Relaxed point defects in AgAlZn3TeS4 (P1)

Each is one defect in a periodic cell, named by the atoms that it adds and removes. Nearby atoms may have rearranged, and its site needn't be the most stable one. Unless it was free, the lattice is the bulk crystal's, which may come from another functional.

Ag in place of one Al atom (Ag6Al4S20Te5Zn15, charge -2), loosely relaxed in r2SCAN:
50
Lattice="7.9603 6.724 0.0824 -3.4198 8.7142 4.7311 3.5147 -2.8885 9.5011" pbc="T T T"
Ag 7.904 6.705 0.105
Zn 0.056 3.254 1.67
S 6.728 8.085 1.848
S 2.105 2.891 2.528
Ag 3.097 5.15 2.724
Te -1.131 4.798 3.503
Te 5.72 4.796 3.629
Zn 6.909 7.04 3.909
Zn 0.071 7.13 3.918
S 1.164 -0.325 4.388
S 3.374 13.147 4.427
S 2.174 6.618 4.538
Ag 2.331 1.936 4.827
Ag 3.449 8.749 4.806
S -1.098 8.291 5.587
S 5.847 8.327 5.621
S 4.736 1.574 5.655
Zn 5.892 3.654 5.924
Zn 0.023 10.338 5.974
Zn 6.971 10.367 5.96
Zn 2.327 5.412 6.429
S 8.087 3.28 6.537
Zn 9.192 5.29 6.511
S 1.195 3.388 6.556
S 2.255 10.113 6.584
Zn 3.447 12.108 6.559
S 4.552 5.133 7.238
S 5.696 11.835 7.278
Al 4.458 0.379 7.547
Al -1.304 7.135 7.505
Al 5.543 7.134 7.517
Te 8.003 6.782 8.334
Te 1.14 6.772 8.371
Zn 1.291 2.339 8.597
Zn 8.135 2.342 8.645
Zn 2.348 9.094 8.638
S 3.456 1.608 9.153
S 4.551 8.36 9.151
Ag 4.616 3.894 9.496
Ag 5.778 10.58 9.498
S 7.008 3.585 10.145
S 8.152 10.234 10.418
Zn 8.078 5.497 10.669
Zn 1.275 5.581 10.72
Zn 4.64 7.245 11.232
S 3.462 5.261 11.315
S 6.863 7.039 12.004
S 0.016 7.083 12.017
Al 7.882 9.027 12.322
Te 3.48 8.694 13.091

Ag in place of one Al atom (Ag6Al4S20Te5Zn15, charge -1, atomic moments summing to 0.7 μB), loosely relaxed in r2SCAN:
50
Lattice="7.9603 6.724 0.0824 -3.4198 8.7142 4.7311 3.5147 -2.8885 9.5011" pbc="T T T"
Ag 7.933 6.705 0.096
Zn 0.07 3.301 1.693
S 6.758 8.112 1.825
S 2.138 2.866 2.55
Ag 3.092 5.126 2.717
Te -1.127 4.808 3.527
Te 5.707 4.827 3.584
Zn 0.118 7.122 3.903
Zn 6.868 7.14 3.906
S 9.044 6.377 4.445
S 3.371 13.167 4.394
S 2.231 6.586 4.558
Ag 2.292 1.882 4.845
Ag 3.432 8.76 4.806
S 4.702 1.563 5.644
S -1.072 8.28 5.563
S 5.819 8.338 5.641
Zn 5.803 3.644 5.941
Zn 0.039 10.318 5.949
Zn 6.959 10.369 5.979
S 8.018 3.302 6.499
Zn 9.184 5.288 6.51
Zn 2.314 5.394 6.475
Zn 3.447 12.08 6.482
S 1.184 3.374 6.565
S 2.254 10.111 6.587
S 4.549 5.124 7.287
S 5.665 11.843 7.281
Al 4.448 0.373 7.549
Al -1.32 7.138 7.486
Al 5.544 7.138 7.539
Te 8.005 6.778 8.333
Te 1.114 6.775 8.376
Zn 1.295 2.338 8.613
Zn 8.134 2.323 8.59
Zn 2.35 9.083 8.641
S 3.473 1.62 9.162
S 4.549 8.368 9.16
Ag 4.7 3.869 9.536
Ag 5.786 10.585 9.51
S 7.099 3.558 10.192
S 8.154 10.248 10.413
Zn 8.099 5.541 10.67
Zn 1.294 5.583 10.723
Zn 4.652 7.247 11.231
S 3.491 5.252 11.309
S 6.871 7.041 12.012
S 0.004 7.08 12.005
Al 7.894 9.031 12.307
Te 3.481 8.692 13.09

Zn in place of one S atom (Ag5Al5S19Te5Zn16, charge +2), loosely relaxed in r2SCAN:
50
Lattice="7.9603 6.724 0.0824 -3.4198 8.7142 4.7311 3.5147 -2.8885 9.5011" pbc="T T T"
Zn -0.034 3.383 1.703
S 6.811 8.097 1.87
S 2.183 3.176 2.564
Al 3.217 5.194 2.751
Te 5.657 4.721 3.593
Te -1.178 4.819 3.57
Zn 0.052 7.111 3.817
Zn 6.892 7.083 3.934
S 1.116 -0.312 4.397
S 2.242 6.436 4.39
S 3.344 13.227 4.369
Ag 3.64 8.517 4.566
Ag 2.288 1.906 4.799
S 4.684 1.584 5.637
S -1.033 8.287 5.573
S 5.831 8.312 5.677
Zn -0.388 10.449 5.772
Zn 5.854 3.61 6.009
Zn 6.967 10.363 5.997
Zn 2.371 5.275 6.419
Zn 2.311 9.973 6.372
Zn 9.194 5.291 6.538
Zn 3.692 12.444 6.453
S 1.176 3.328 6.551
S 8.029 3.307 6.596
S 4.551 5.094 7.257
S 5.711 11.861 7.329
Al 4.396 0.384 7.549
Al -1.293 7.177 7.54
Al 5.558 7.086 7.565
Te 1.171 6.745 8.276
Te 8.004 6.731 8.383
Zn 1.262 2.316 8.619
Zn 8.072 2.35 8.68
Zn 2.403 8.852 9.036
S 3.446 1.626 9.165
S 4.623 8.389 9.184
Ag 3.509 -2.859 9.48
Ag 4.618 3.868 9.504
Ag 5.771 10.641 9.584
S 6.999 3.516 10.379
S 8.145 10.252 10.396
Zn 8.149 5.545 10.724
Zn 1.285 5.565 10.699
Zn 4.691 7.199 11.22
S 3.481 5.264 11.28
S 0.027 7.075 11.971
S 6.873 7.051 12.047
Al 7.883 9.068 12.29
Te 3.484 8.725 13.023

Zn in place of one S atom (Ag5Al5S19Te5Zn16, charge +4), loosely relaxed in r2SCAN:
50
Lattice="7.9603 6.724 0.0824 -3.4198 8.7142 4.7311 3.5147 -2.8885 9.5011" pbc="T T T"
Zn -0.239 3.351 1.677
S 6.807 8 1.819
S 2.22 3.211 2.477
Al 3.208 5.309 2.595
Te 5.612 4.618 3.522
Te -1.149 4.829 3.553
Zn 0.115 7.113 3.736
Zn 6.868 7.132 3.929
Zn 3.662 2.744 4.143
S 2.292 6.447 4.306
S 3.367 13.225 4.334
S 8.991 6.202 4.394
Ag 3.803 8.413 4.403
Ag 1.572 1.569 5.234
S -0.982 8.244 5.506
Zn -0.596 10.428 5.576
S 4.845 1.583 5.653
S 5.885 8.324 5.664
Zn 7.007 10.383 5.953
Zn 6.007 3.698 6.12
Zn 2.478 5.416 6.369
Zn 3.826 12.54 6.391
S 8.135 3.254 6.562
S 1.253 3.462 6.58
Zn 9.244 5.24 6.556
S 4.61 5.116 7.237
S 5.764 11.841 7.298
Al -1.203 7.133 7.453
Al 4.392 0.341 7.584
Al 5.634 7.101 7.553
Te 1.227 6.753 8.25
Te 8.08 6.757 8.338
Zn 1.31 2.349 8.636
Zn 8.128 2.342 8.658
Zn 2.534 8.711 9.126
S 3.481 1.611 9.179
S 4.737 8.399 9.179
Ag 4.6 3.861 9.464
Ag 5.858 10.642 9.521
S 7.006 3.575 10.245
S 8.191 10.26 10.38
Zn 1.337 5.545 10.668
Zn 8.149 5.578 10.689
S 3.53 5.273 11.23
Zn 4.771 7.176 11.19
S 0.067 7.056 11.932
S 6.92 7.06 12.032
Al 7.912 9.071 12.266
Te 3.506 8.743 12.948
Ag 0.166 5.822 14.156

Zn in place of one S atom (Ag5Al5S19Te5Zn16, charge -2), loosely relaxed in r2SCAN:
50
Lattice="7.9603 6.724 0.0824 -3.4198 8.7142 4.7311 3.5147 -2.8885 9.5011" pbc="T T T"
Ag 0.015 0.046 0.083
Zn 0.029 3.122 1.354
S 6.587 8.049 1.847
Zn 2.086 3.258 2.31
Al 3.153 5.287 2.793
Te -1.163 4.772 3.382
Te 5.708 4.841 3.608
Zn 0.051 7.037 3.862
Zn 6.963 7.09 3.912
S 1.169 -0.386 4.403
Ag 2.648 1.875 4.387
S 2.29 6.649 4.438
S 3.353 13.216 4.434
Ag 3.58 8.807 4.746
S -1.037 8.178 5.582
S 5.888 8.311 5.648
S 4.852 1.51 5.688
Zn 6.961 10.415 5.835
Zn 5.842 3.636 5.941
S 1.235 3.329 6.248
Zn 2.336 5.357 6.371
Zn 3.45 12.07 6.506
S 8.014 3.288 6.65
Zn 9.206 5.264 6.551
S 2.414 10.022 6.595
Zn 0.043 10.039 6.706
S 4.538 5.128 7.248
S 5.688 11.771 7.287
Al -1.316 7.066 7.502
Al 4.477 0.39 7.605
Al 5.542 7.132 7.555
Te 1.167 6.735 8.314
Te 7.989 6.776 8.339
Zn 1.201 2.413 8.37
Zn 8.036 2.255 8.737
Zn 2.461 9.055 8.666
S 3.306 1.712 8.988
S 4.596 8.318 9.25
Ag 4.571 3.868 9.523
Ag 5.7 10.615 9.576
S 6.958 3.596 10.336
S 8.132 10.273 10.339
Zn 1.281 5.583 10.697
Zn 7.98 5.603 10.726
S 3.464 5.291 11.333
Zn 4.549 7.328 11.434
S 0.039 7.081 12.017
S 6.817 7.14 12.044
Al 7.872 9.125 12.298
Te 3.381 8.644 13.418

Zn in place of one S atom (Ag5Al5S19Te5Zn16, charge -4), loosely relaxed in r2SCAN:
50
Lattice="7.9603 6.724 0.0824 -3.4198 8.7142 4.7311 3.5147 -2.8885 9.5011" pbc="T T T"
Zn 0.016 3.377 1.733
S 6.844 8.096 1.836
S 2.218 3.169 2.457
Al 3.23 5.165 2.761
Te 5.7 4.695 3.457
Te -1.199 4.812 3.568
Zn 6.892 6.984 3.876
Zn 0.058 7.1 3.907
S 1.161 -0.368 4.339
S 2.252 6.414 4.346
S 3.29 13.198 4.332
Ag 2.382 1.867 4.657
Ag 3.766 9.09 4.796
S -1.194 8.213 5.543
S 6.127 8.209 5.677
S 4.675 1.74 5.807
Zn 5.704 3.886 5.984
Zn 7.006 10.315 6.022
Zn 0.221 10.168 6.096
Zn 3.571 11.252 6.407
S 1.254 3.286 6.516
Zn 2.263 5.336 6.477
S 7.916 3.383 6.588
Zn 9.179 5.366 6.58
Zn 2.247 9.263 6.75
Al 4.303 7.766 7.115
S 4.454 5.364 7.26
S 5.84 11.797 7.364
Al -1.207 7.087 7.499
Al 4.452 0.427 7.594
Te 7.91 6.722 8.328
Te 1.201 6.841 8.385
Zn 1.237 2.186 8.58
Zn 8.062 2.245 8.602
Zn 2.963 9.938 8.875
S 3.465 1.666 9.215
S 4.747 8.333 9.346
Ag 4.632 4 9.422
Ag 5.725 10.663 9.637
S 7.005 3.488 10.348
S 8.155 10.19 10.385
Zn 1.249 5.552 10.637
Zn 8.211 5.553 10.568
S 3.449 5.225 11.332
Zn 4.67 7.177 11.301
S 6.94 7.001 11.967
S 0.036 7.127 11.965
Al 7.81 9.057 12.302
Te 3.437 8.616 13.149
Ag 7.949 12.502 14.225

Zn in place of one S atom (Ag5Al5S19Te5Zn16, charge +1, atomic moments summing to 0.5 μB), loosely relaxed in r2SCAN:
50
Lattice="7.9603 6.724 0.0824 -3.4198 8.7142 4.7311 3.5147 -2.8885 9.5011" pbc="T T T"
Zn -0.041 3.397 1.719
S 6.786 8.119 1.88
S 2.154 3.221 2.58
Al 3.242 5.206 2.782
Te 5.71 4.666 3.507
Te -1.188 4.845 3.569
Zn 6.908 7.025 3.905
Zn 0.077 7.126 3.851
S 3.386 13.288 4.348
S 1.14 -0.333 4.379
S 2.294 6.503 4.409
Ag 3.636 8.702 4.625
Ag 2.326 1.885 4.768
S -1.085 8.265 5.576
S 5.862 8.282 5.649
S 4.698 1.566 5.674
Zn 5.846 3.622 5.947
Zn 6.976 10.35 5.991
Zn -0.194 10.33 6.052
Zn 3.708 12.116 6.302
Zn 2.38 5.292 6.414
S 1.2 3.324 6.515
Zn 9.189 5.285 6.528
Zn 2.282 10.114 6.464
S 8.014 3.303 6.601
S 4.568 5.098 7.245
S 5.747 11.827 7.339
Al -1.29 7.134 7.516
Al 4.437 0.372 7.588
Al 5.534 7.113 7.563
Te 1.152 6.699 8.287
Te 7.993 6.742 8.373
Zn 1.276 2.327 8.59
Zn 8.082 2.309 8.68
Zn 2.26 8.921 8.85
S 3.447 1.63 9.174
S 4.519 8.396 9.153
Ag 3.506 -2.795 9.488
Ag 4.623 3.882 9.505
Ag 5.736 10.604 9.59
S 7.007 3.511 10.384
S 8.141 10.25 10.366
Zn 1.278 5.556 10.707
Zn 8.123 5.555 10.727
Zn 4.61 7.261 11.236
S 3.476 5.266 11.295
S 0.028 7.089 11.964
S 6.836 7.089 12.005
Al 7.862 9.097 12.276
Te 3.476 8.669 13.168

Zn in place of one S atom (Ag5Al5S19Te5Zn16, charge +3, atomic moments summing to 0.6 μB), loosely relaxed in r2SCAN:
50
Lattice="7.9603 6.724 0.0824 -3.4198 8.7142 4.7311 3.5147 -2.8885 9.5011" pbc="T T T"
Zn -0.053 3.363 1.691
S 6.849 8.059 1.817
S 2.208 3.167 2.526
Al 3.229 5.228 2.652
Te 5.664 4.64 3.489
Te -1.138 4.842 3.519
Zn 0.089 7.143 3.731
Zn 6.845 7.024 3.858
S 2.277 6.508 4.27
S 3.371 13.234 4.301
S 9.009 6.129 4.378
Ag 3.823 8.444 4.368
Zn 3.226 3.173 4.758
Ag 1.366 1.461 5.343
S -0.99 8.255 5.509
S 4.775 1.565 5.609
S 5.901 8.285 5.624
Zn -0.545 10.434 5.661
Zn 6.94 10.372 5.908
Zn 5.985 3.641 5.997
Zn 2.575 5.328 6.245
Zn 3.877 12.66 6.384
Zn 9.264 5.194 6.547
S 8.112 3.232 6.564
S 1.166 3.445 6.607
S 4.672 5.098 7.24
S 5.775 11.836 7.28
Al -1.146 7.108 7.442
Al 4.439 0.368 7.544
Al 5.639 7.104 7.54
Te 1.305 6.724 8.171
Te 8.085 6.729 8.336
Zn 1.327 2.315 8.662
Zn 8.103 2.32 8.659
Zn 2.49 8.746 9.092
S 3.503 1.617 9.155
S 4.71 8.403 9.154
Ag 4.657 3.856 9.465
Ag 5.853 10.63 9.52
S 7.045 3.537 10.298
S 8.202 10.277 10.362
Zn 1.353 5.578 10.613
Zn 8.188 5.559 10.692
S 3.534 5.276 11.205
Zn 4.761 7.192 11.177
S 0.096 7.062 11.918
S 6.93 7.075 11.986
Al 7.925 9.082 12.244
Te 3.525 8.707 12.987
Ag 0.14 5.83 14.163

Zn in place of one S atom (Ag5Al5S19Te5Zn16, charge -1, atomic moments summing to 0.5 μB), loosely relaxed in r2SCAN:
50
Lattice="7.9603 6.724 0.0824 -3.4198 8.7142 4.7311 3.5147 -2.8885 9.5011" pbc="T T T"
Ag 0.007 0.025 0.048
Zn -0.083 3.438 1.535
S 6.746 8.145 1.852
Zn 2.164 3.219 2.331
Al 3.108 5.376 2.695
Te -1.202 4.833 3.491
Te 5.625 4.824 3.557
Zn 0.053 7.107 3.879
Zn 6.912 7.068 3.901
Ag 2.568 1.751 4.378
S 2.267 6.609 4.417
S 3.334 13.223 4.422
S 9.073 6.29 4.476
Ag 3.558 8.767 4.736
S -1.053 8.198 5.605
S 5.869 8.285 5.646
S 4.809 1.512 5.665
Zn 5.82 3.638 5.914
Zn 6.962 10.348 5.91
S 1.25 3.291 6.264
Zn 2.347 5.323 6.369
Zn 9.196 5.226 6.549
Zn 3.426 12.062 6.488
S 7.986 3.266 6.616
S 2.427 9.992 6.6
Zn 0.103 9.994 6.697
S 4.545 5.127 7.237
S 5.659 11.756 7.283
Al -1.329 7.039 7.504
Al 4.481 0.379 7.585
Al 5.549 7.123 7.569
Te 1.166 6.716 8.295
Te 8.014 6.775 8.328
Zn 1.224 2.4 8.404
Zn 8.03 2.252 8.701
Zn 2.469 9.032 8.682
S 3.369 1.725 9.023
S 4.604 8.31 9.264
Ag 4.602 3.92 9.518
Ag 5.716 10.604 9.568
S 7.014 3.663 10.299
S 8.144 10.27 10.339
Zn 1.284 5.591 10.688
Zn 8.107 5.651 10.716
S 3.466 5.292 11.333
Zn 4.579 7.305 11.427
S 0.032 7.079 12.007
S 6.847 7.121 12.04
Al 7.84 9.132 12.287
Te 3.38 8.635 13.425

Zn in place of one S atom (Ag5Al5S19Te5Zn16, charge -3, atomic moments summing to 0.6 μB), loosely relaxed in r2SCAN:
50
Lattice="7.9603 6.724 0.0824 -3.4198 8.7142 4.7311 3.5147 -2.8885 9.5011" pbc="T T T"
Zn 0.047 3.367 1.702
S 6.865 8.091 1.794
S 2.25 3.148 2.439
Al 3.224 5.159 2.735
Te 5.689 4.738 3.514
Te -1.17 4.818 3.53
Zn 6.936 7.023 3.841
Zn 0.041 7.118 3.865
S 1.163 -0.363 4.334
S 2.236 6.405 4.32
S 3.29 13.081 4.428
Ag 2.357 1.891 4.666
Ag 3.642 8.862 4.794
S -1.198 8.248 5.5
S 6.113 8.252 5.622
S 4.68 1.748 5.798
Zn 5.726 3.886 6.024
Zn 0.262 10.184 6.019
Zn 7.008 10.353 5.983
Zn 2.268 5.32 6.435
S 1.236 3.292 6.518
S 7.937 3.382 6.602
Zn 9.165 5.383 6.59
Zn 2.217 9.148 6.812
Zn 3.398 11.269 6.8
Al 4.407 7.727 7.113
S 4.443 5.369 7.263
S 5.784 11.801 7.317
Al -1.266 7.11 7.444
Al 4.458 0.422 7.589
Te 7.897 6.75 8.343
Te 1.185 6.896 8.291
Zn 1.23 2.206 8.592
Zn 8.109 2.247 8.624
Zn 2.977 9.898 8.979
S 3.466 1.669 9.193
S 4.757 8.363 9.337
Ag 4.652 3.969 9.421
Ag 5.753 10.71 9.618
S 7.022 3.493 10.339
S 8.167 10.243 10.4
Zn 1.274 5.618 10.624
Zn 8.216 5.565 10.584
S 3.463 5.248 11.288
Zn 4.713 7.18 11.298
S 6.953 6.996 12.03
S 0.03 7.13 11.952
Al 7.832 9.072 12.312
Te 3.462 8.63 13.119
Ag 7.91 12.423 14.183

Zn in place of one Te atom (Ag5Al5S20Te4Zn16, charge +2), loosely relaxed in r2SCAN:
50
Lattice="7.9603 6.724 0.0824 -3.4198 8.7142 4.7311 3.5147 -2.8885 9.5011" pbc="T T T"
Zn -0.085 3.363 1.639
S 6.771 8.054 1.863
S 2.11 3.182 2.485
Al 3.233 5.159 2.842
Zn 4.938 3.476 3.462
Te -1.163 4.844 3.542
Zn 0.112 7.142 3.822
Zn 7.118 7.504 4.016
S 2.313 6.503 4.414
S 3.388 13.237 4.376
S 9.041 6.38 4.481
Ag 2.286 1.945 4.707
Ag 3.418 8.831 4.829
S 4.709 1.59 5.596
S -1.008 8.329 5.552
S 5.782 8.363 5.671
Zn -0.066 10.431 5.88
Zn 6.946 10.415 6.014
Zn 3.733 11.856 6.118
Zn 5.834 3.475 6.401
Zn 2.318 5.327 6.422
S 1.171 3.337 6.51
S 8.049 3.287 6.606
Zn 9.196 5.29 6.565
S 2.173 10.293 6.733
S 4.552 5.143 7.213
S 5.644 11.882 7.347
Al 4.399 0.368 7.542
Al -1.316 7.196 7.472
Al 5.594 7.123 7.567
Te 1.132 6.756 8.298
Te 8.012 6.718 8.402
Zn 1.249 2.334 8.585
Zn 8.098 2.28 8.702
Zn 2.422 8.974 8.693
S 3.439 1.651 9.125
S 4.597 8.372 9.167
Ag 4.694 3.871 9.47
Ag 5.758 10.586 9.571
S 7.056 3.453 10.439
S 8.143 10.273 10.367
Zn 1.314 5.575 10.683
Zn 8.084 5.537 10.782
Zn 4.667 7.236 11.22
S 3.513 5.256 11.255
S 0.025 7.068 11.97
S 6.86 7.068 12.069
Al 7.881 9.085 12.255
Te 3.452 8.707 13.04
Ag 0.148 5.857 14.213

Zn in place of one Te atom (Ag5Al5S20Te4Zn16, charge +4), loosely relaxed in r2SCAN:
50
Lattice="7.9603 6.724 0.0824 -3.4198 8.7142 4.7311 3.5147 -2.8885 9.5011" pbc="T T T"
Zn -0.234 3.392 1.632
S 6.797 8.053 1.862
S 2.242 3.245 2.508
Al 2.635 5.455 2.504
Zn 4.055 2.44 3.633
Te -1.139 4.865 3.574
Zn 0.041 7.219 3.861
Zn 7.122 7.524 4.022
S 2.281 6.548 4.389
S 3.418 13.255 4.414
S 8.989 6.279 4.452
Ag 3.639 8.672 4.603
Ag 1.961 1.664 5.119
S 4.829 1.635 5.622
S -1.043 8.396 5.552
S 5.826 8.373 5.691
Zn 0.018 10.424 5.657
Zn 6.959 10.423 6.04
Zn 3.724 11.929 6.202
Zn 2.38 5.37 6.426
Zn 5.936 3.54 6.495
S 8.124 3.28 6.578
S 1.197 3.42 6.574
Zn 9.218 5.282 6.594
S 2.138 10.383 6.788
S 4.586 5.146 7.252
S 5.676 11.89 7.34
Al -1.277 7.19 7.439
Al 4.382 0.358 7.562
Al 5.655 7.12 7.576
Te 1.172 6.793 8.277
Te 8.079 6.77 8.399
Zn 8.181 2.255 8.636
Zn 1.278 2.39 8.643
Zn 2.564 8.925 8.637
S 3.491 1.678 9.155
S 4.695 8.393 9.165
Ag 3.544 -2.818 9.433
Ag 5.826 10.612 9.533
Ag 4.781 3.843 9.58
S 7.195 3.522 10.358
S 8.175 10.313 10.395
Zn 1.363 5.591 10.649
Zn 8.131 5.655 10.791
Zn 4.7 7.23 11.179
S 3.551 5.258 11.259
S 0.054 7.075 11.93
S 6.869 7.126 12.06
Al 7.905 9.128 12.279
Te 3.466 8.757 12.941

Zn in place of one Te atom (Ag5Al5S20Te4Zn16, charge -2), relaxed in r2SCAN:
50
Lattice="7.9603 6.724 0.0824 -3.4198 8.7142 4.7311 3.5147 -2.8885 9.5011" pbc="T T T"
Ag 7.845 6.643 0.174
Zn -0.057 3.143 1.729
S 6.683 7.869 2.081
S 2.154 3.154 2.473
Al 3.274 5.192 2.793
Zn 5.55 4.803 3.325
Te -1.207 4.761 3.506
Zn -0.045 7.119 3.867
Zn 6.794 6.744 4.288
S 1.241 -0.304 4.403
S 2.115 6.451 4.355
S 3.318 13.112 4.395
Ag 2.47 1.944 4.693
Ag 3.426 8.598 4.784
S 4.785 1.616 5.634
Zn 6.347 4.646 5.637
S -1.092 8.329 5.598
S 5.81 8.386 5.731
Zn 0.068 10.373 5.993
Zn 7.019 10.376 6.003
Zn 2.366 5.328 6.381
S 1.25 3.295 6.511
Zn 9.298 5.275 6.529
S 2.262 9.984 6.548
S 8.044 3.348 6.56
Zn 3.373 12.087 6.733
S 4.569 5.171 7.208
S 5.74 11.823 7.268
Al 4.454 0.388 7.459
Al -1.301 7.122 7.508
Al 5.501 7.184 7.607
Te 1.17 6.714 8.302
Te 7.987 6.696 8.399
Zn 1.277 2.273 8.58
Zn 8.087 2.3 8.64
Zn 2.301 9.085 8.673
S 3.42 1.493 9.166
S 4.532 8.389 9.238
Ag 4.505 3.831 9.388
Ag 5.746 10.646 9.522
S 6.872 3.475 10.281
S 8.136 10.194 10.376
Zn 1.249 5.544 10.667
Zn 8.081 5.41 10.769
S 3.442 5.219 11.269
Zn 4.615 7.21 11.259
S 0.068 7.037 12.048
S 6.835 6.986 12.021
Al 7.809 9.019 12.294
Te 3.453 8.673 13.095

Zn in place of one Te atom (Ag5Al5S20Te4Zn16, charge -4), relaxed in r2SCAN:
50
Lattice="7.9603 6.724 0.0824 -3.4198 8.7142 4.7311 3.5147 -2.8885 9.5011" pbc="T T T"
Ag 7.86 6.68 0.148
Zn -0.016 3.321 1.615
S 6.766 8.119 1.877
S 2.141 3.187 2.439
Al 3.454 5.107 2.882
Te -1.183 4.803 3.514
Zn 5.592 4.733 3.599
Zn -0.015 7.134 3.916
Zn 6.632 6.732 3.971
S 2.147 6.452 4.336
S 1.205 -0.285 4.408
S 3.416 13.108 4.368
Ag 2.445 1.939 4.654
Ag 3.445 8.598 4.773
Zn 5.99 3.842 5.647
S -1.084 8.345 5.63
S 4.764 1.544 5.654
S 5.827 8.425 5.71
Zn 0.074 10.389 6.033
Zn 6.983 10.407 6.043
Zn 2.44 5.359 6.362
S 1.255 3.348 6.463
Zn 9.206 5.25 6.474
S 2.274 10.006 6.51
S 8.078 3.279 6.695
Zn 3.255 12.273 6.71
S 4.564 5.203 7.311
S 5.732 11.863 7.307
Al 4.457 0.32 7.478
Al -1.311 7.149 7.551
Al 5.513 7.21 7.554
Te 1.188 6.757 8.282
Te 7.985 6.725 8.351
Zn 1.298 2.292 8.501
Zn 2.345 9.132 8.626
Zn 8.178 2.3 8.758
S 3.468 1.615 9.068
S 4.565 8.433 9.216
Ag 4.62 3.902 9.479
Ag 5.749 10.709 9.565
S 8.182 10.195 10.324
S 6.939 3.473 10.357
Zn 1.263 5.563 10.632
Zn 8.123 5.444 10.714
Zn 4.634 7.249 11.236
S 3.439 5.265 11.317
S 0.027 7.006 12.015
S 6.858 7.009 11.989
Al 7.862 9.026 12.249
Te 3.479 8.677 13.112

Zn in place of one Te atom (Ag5Al5S20Te4Zn16, charge +1, atomic moments summing to 0.5 μB), relaxed in r2SCAN:
50
Lattice="7.9603 6.724 0.0824 -3.4198 8.7142 4.7311 3.5147 -2.8885 9.5011" pbc="T T T"
Zn -0.032 3.355 1.67
S 6.769 8.055 1.871
S 2.157 3.165 2.512
Al 3.221 5.177 2.739
Te -1.163 4.835 3.553
Zn 5.398 4.363 3.724
Zn 0.088 7.154 3.841
Zn 7.108 7.459 4.018
S 2.276 6.465 4.374
S 3.369 13.193 4.441
S 9.035 6.337 4.477
Ag -3.39 8.709 4.73
Ag 2.247 1.892 4.751
Ag 3.346 8.774 4.837
S 4.67 1.548 5.619
S -1.021 8.337 5.573
S 5.77 8.334 5.652
Zn 0.007 10.428 5.931
Zn 5.933 3.524 6.005
Zn 6.936 10.388 6.007
Zn 3.627 11.852 6.259
Zn 2.337 5.32 6.409
S 1.161 3.333 6.529
S 8.09 3.246 6.633
Zn 9.19 5.256 6.577
S 2.2 10.172 6.664
S 4.579 5.09 7.146
S 5.643 11.855 7.343
Al 4.412 0.362 7.537
Al 5.554 7.089 7.548
Al -1.309 7.16 7.47
Te 1.136 6.729 8.298
Te 7.995 6.715 8.388
Zn 1.247 2.318 8.604
Zn 8.084 2.256 8.709
Zn 2.352 9.026 8.687
S 3.43 1.618 9.142
S 4.551 8.346 9.143
Ag 4.609 3.893 9.414
Ag 5.753 10.545 9.567
S 6.984 3.498 10.351
S 8.143 10.253 10.402
Zn 1.3 5.575 10.688
Zn 8.081 5.534 10.767
Zn 4.653 7.243 11.213
S 3.5 5.253 11.26
S 0.019 7.052 11.994
S 6.85 7.05 12.06
Al 7.864 9.062 12.295
Te 3.456 8.675 13.07

Zn in place of one Te atom (Ag5Al5S20Te4Zn16, charge +3, atomic moments summing to 0.6 μB), loosely relaxed in r2SCAN:
50
Lattice="7.9603 6.724 0.0824 -3.4198 8.7142 4.7311 3.5147 -2.8885 9.5011" pbc="T T T"
Zn -0.03 3.408 1.65
S 6.833 8.115 1.817
S 2.221 3.318 2.474
Al 2.615 5.499 2.471
Te -1.115 4.876 3.546
Zn 3.635 1.666 3.69
Zn 0.071 7.217 3.866
Zn 7.02 7.529 3.965
S 8.8 6.129 4.432
S 2.328 6.629 4.364
S 3.454 13.264 4.41
Ag 3.389 8.972 4.871
Ag 1.524 1.583 5.134
S -1.035 8.395 5.543
S 4.923 1.626 5.657
S 5.767 8.391 5.654
Zn 0.058 10.43 5.788
Zn 6.952 10.434 6
Zn 3.756 11.894 6.178
Zn 2.407 5.415 6.361
Zn 5.949 3.545 6.463
S 8.144 3.27 6.604
S 1.201 3.462 6.553
Zn 9.236 5.27 6.615
S 2.237 10.316 6.744
S 4.602 5.158 7.24
S 5.712 11.891 7.331
Al -1.271 7.209 7.441
Al 4.465 0.387 7.541
Al 5.66 7.141 7.546
Te 1.199 6.827 8.265
Te 8.093 6.802 8.373
Zn 1.327 2.412 8.62
Zn 8.198 2.243 8.657
Zn 2.619 8.99 8.668
S 3.512 1.686 9.121
S 4.736 8.387 9.182
Ag 5.844 10.628 9.533
Ag 4.807 3.841 9.594
S 7.243 3.563 10.346
S 8.205 10.325 10.378
Zn 1.371 5.619 10.635
Zn 8.17 5.691 10.762
Zn 4.742 7.244 11.219
S 3.562 5.279 11.257
S 0.083 7.111 11.92
S 6.922 7.123 12.073
Al 7.932 9.142 12.267
Te 3.513 8.718 13.025
Ag 0.146 5.909 14.145
